Relaxed structures: I4/mmm Ba4As2O(001) on Fm-3m SrO(100)

1 cell of Ba4As2O(001) on 2 of SrO(100), with [100] along [001]; the film is strained by +0.2% and +0.2% in the plane and +0.0% along its normal. The learned potential PET-MAD placed the film on the substrate, for up to three pairs of terminations. DFT then relaxed up to 6 Å on each side of the interface, with the rest of the substrate held and the rest of the film rigid, and the same atoms of each slab alone.

The interface (6 As, 12 Ba, 17 O and 14 Sr atoms), relaxed in r2SCAN+rVV10:
49
Lattice="3.6408 3.6408 0 -3.6408 3.6408 0 0 0 56" pbc="T T F"
Sr 0 0 7.213
Sr 0 3.641 7.213
O -1.822 5.457 7.284
O 1.819 5.457 7.284
O -0.001 0.001 9.764
Sr -1.82 1.822 9.763
Sr 1.821 1.822 9.763
O -0.001 3.642 9.764
Sr 0 0 12.344
O -1.82 1.82 12.344
O 1.82 1.82 12.344
Sr 0 3.641 12.344
O 0 0 14.919
Sr -1.82 1.82 14.919
Sr 1.82 1.82 14.919
O 0 3.641 14.919
Sr 0 0 17.493
O -1.82 1.82 17.493
O 1.82 1.82 17.493
Sr 0 3.641 17.493
Sr 1.82 1.823 20.042
O -3.62 3.627 20.096
O -0.014 3.642 20.09
Sr 1.829 5.442 20.087
O 1.8 1.865 22.402
Sr -3.597 3.612 22.642
Sr -0.032 3.646 22.674
O 1.849 5.399 22.84
Ba 1.97 5.123 25.531
As -1.485 4.824 26.069
Ba 0.333 3.039 28.427
O 2.092 4.927 28.391
Ba 0.271 6.72 28.487
As -1.526 4.883 30.809
Ba 2.115 4.883 31.487
Ba -1.526 4.883 34.069
As 2.115 4.883 34.748
Ba 0.295 3.063 37.09
O -1.526 4.883 37.09
Ba 0.295 6.704 37.09
As 2.115 4.883 39.431
Ba -1.526 4.883 40.11
Ba 2.115 4.883 42.692
As -1.526 4.883 43.371
Ba 0.311 3.064 45.851
Ba 0.301 6.707 45.852
O 2.132 4.885 46.253
As -1.509 4.872 48.089
Ba 2.12 4.9 48.819

The strained slab of I4/mmm Ba4As2O(001) alone (6 As, 12 Ba and 3 O atoms), relaxed in r2SCAN+rVV10:
21
Lattice="3.6408 3.6408 0 -3.6408 3.6408 0 0 0 38.4" pbc="T T F"
Ba 2.121 4.861 7.523
As -1.514 4.847 8.204
O 2.125 4.853 10.075
Ba 0.308 3.029 10.445
Ba 0.304 6.673 10.444
As -1.518 4.851 12.924
Ba 2.122 4.851 13.602
Ba -1.518 4.851 16.184
As 2.122 4.851 16.863
Ba 0.302 3.031 19.205
O -1.518 4.851 19.205
Ba 0.302 6.672 19.205
As 2.122 4.851 21.547
Ba -1.518 4.851 22.225
Ba 2.122 4.851 24.807
As -1.518 4.851 25.486
Ba 0.318 3.032 27.966
Ba 0.308 6.675 27.967
O 2.139 4.853 28.369
As -1.502 4.84 30.204
Ba 2.127 4.868 30.934
